Relaxed structures: Pm-3m ZrIr3(111) on P-6m2 MoP(0001)

1 cell of ZrIr3(111) on 3 of MoP(0001), with [1-10] along [1-100]; the film is strained by +0.3% and +0.3% in the plane and +0.0% along its normal. The learned potential PET-MAD placed the film on the substrate, for up to three pairs of terminations. DFT then relaxed up to 6 Å on each side of the interface, with the rest of the substrate held and the rest of the film rigid, and the same atoms of each slab alone.

The interface (18 Ir, 12 Mo, 12 P and 6 Zr atoms), relaxed in r2SCAN+rVV10:
48
Lattice="0 5.5932 0 -4.8438 -2.7966 0 0 0 38.4" pbc="T T F"
P -4.843 -0.935 6.856
P -3.228 1.862 6.856
P -1.614 4.659 6.856
Mo -3.23 -0.003 8.447
Mo -1.615 2.793 8.447
Mo 0 5.59 8.447
P -1.615 -0.932 10.034
P -3.229 1.864 10.034
P 0 1.864 10.034
Mo -3.229 0 11.63
Mo 0 0 11.63
Mo -1.615 2.797 11.63
P -3.228 1.86 13.214
P -0.008 1.867 13.217
P -1.615 4.66 13.218
Mo -3.233 -0.031 14.808
Mo -0.002 0.008 14.813
Mo -1.613 2.793 14.793
P -3.246 1.819 16.324
P -0.035 1.872 16.489
P -1.579 4.676 16.464
Mo -1.837 2.746 17.887
Mo -3.204 0.008 17.974
Mo -4.676 2.767 18.03
Ir -3.165 1.571 20.134
Ir -3.167 -1.331 20.151
Ir -0.939 0.142 20.218
Zr -0.669 2.951 20.345
Ir -3.987 0.129 22.51
Ir -1.604 1.544 22.515
Zr -4.047 2.926 22.505
Ir -1.602 4.325 22.507
Ir -4.828 -1.269 24.772
Zr -2.4 0.129 24.799
Ir -4.826 1.525 24.771
Ir -2.421 2.925 24.774
Ir -3.22 -1.274 27.05
Ir -0.799 0.124 27.05
Ir -3.22 1.523 27.05
Zr -0.799 2.921 27.05
Ir -4.019 0.125 29.328
Ir -1.61 1.517 29.328
Zr -4.032 2.924 29.344
Ir -1.607 4.322 29.328
Ir -4.839 -1.274 31.536
Zr -2.409 0.118 31.539
Ir -4.831 1.52 31.536
Ir -2.415 2.914 31.537

The strained slab of Pm-3m ZrIr3(111) alone (18 Ir and 6 Zr atoms), relaxed in r2SCAN+rVV10:
24
Lattice="0 5.5932 0 -4.8438 -2.7966 0 0 0 25.6" pbc="T T F"
Zr -0.798 2.878 7.117
Ir -3.218 -1.313 7.206
Ir -0.769 0.084 7.202
Ir -3.233 1.506 7.202
Ir -4.052 0.089 9.378
Ir -1.591 1.505 9.378
Zr -4.024 2.885 9.412
Ir -1.587 4.259 9.378
Ir -4.837 -1.312 11.663
Zr -2.413 0.082 11.67
Ir -4.836 1.479 11.663
Ir -2.408 2.88 11.662
Ir -3.221 -1.318 13.935
Ir -0.8 0.081 13.935
Ir -3.221 1.479 13.935
Zr -0.8 2.877 13.935
Ir -4.02 0.082 16.213
Ir -1.611 1.474 16.214
Zr -4.033 2.88 16.23
Ir -1.608 4.278 16.213
Ir -4.84 -1.317 18.421
Zr -2.41 0.075 18.424
Ir -4.832 1.477 18.422
Ir -2.416 2.871 18.423

The interface (18 Ir, 12 Mo, 12 P and 6 Zr atoms), relaxed in r2SCAN+rVV10:
48
Lattice="0 5.5932 0 -4.8438 -2.7966 0 0 0 38.4" pbc="T T F"
Mo -4.842 -2.796 6.962
Mo -3.228 0.001 6.962
Mo -1.613 2.797 6.962
P -4.843 -0.93 8.39
P -1.614 -0.93 8.39
P -3.228 1.867 8.39
Mo -3.229 0 10.057
Mo 0 0 10.057
Mo -1.615 2.797 10.057
P -1.615 -0.932 11.636
P -3.229 1.864 11.636
P 0 1.864 11.636
Mo -3.225 -0.002 13.238
Mo -4.84 2.796 13.235
Mo -1.611 2.796 13.246
P -3.203 1.87 14.828
P -0.013 1.88 14.828
P -1.615 4.639 14.829
Mo -3.225 -0.001 16.389
Mo -4.838 2.797 16.361
Mo -1.609 2.797 16.525
P -4.731 -1.029 18.015
P -1.578 -0.787 18.012
P -3.368 1.821 18.016
Zr -1.615 2.794 20.041
Ir -4.06 -1.351 20.192
Ir -1.654 -0.052 20.185
Ir -3.98 1.387 20.189
Ir -2.395 1.404 22.398
Ir -0.033 2.805 22.396
Ir -2.431 4.153 22.397
Zr -0.004 5.583 22.411
Zr -3.236 -0.012 24.677
Ir -0.816 1.383 24.681
Ir -3.237 2.787 24.679
Ir -0.811 4.181 24.677
Ir -4.047 -1.414 26.95
Ir -1.625 -0.016 26.95
Ir -4.047 1.383 26.95
Zr -1.625 2.781 26.95
Ir -2.436 1.377 29.229
Ir -0.002 2.782 29.228
Ir -2.434 4.182 29.228
Zr -0.015 5.58 29.244
Zr -3.236 -0.021 31.439
Ir -0.821 1.383 31.436
Ir -3.241 2.775 31.438
Ir -0.814 4.177 31.436
